Relaxed crystal structures

MnPtGa (P63/mmc), relaxed in PBE:
{"group": "P6_3/mmc", "cell": {"a": 4.344, "c": 5.532}, "sites": [["Mn", "2a", 0, 0, 0], ["Pt", "2d", "1/3", "2/3", 0.75], ["Ga", "2c", "1/3", "2/3", 0.25]]}

Mn4Pt5Ga (Amm2), relaxed in PBE:
{"group": "Amm2", "cell": {"a": 4.38, "b": 13.742, "c": 4.899}, "sites": [["Ga", "2a", 0, 0, 0], ["Mn", "4d", 0, 0.1021, 0.4997], ["Pt", "4d", 0, 0.2008, 0.0108], ["Pt", "2b", 0.5, 0, 0.3206], ["Pt", "4e", 0.5, 0.1023, 0.8145], ["Mn", "4e", 0.5, 0.2023, 0.3288]]}
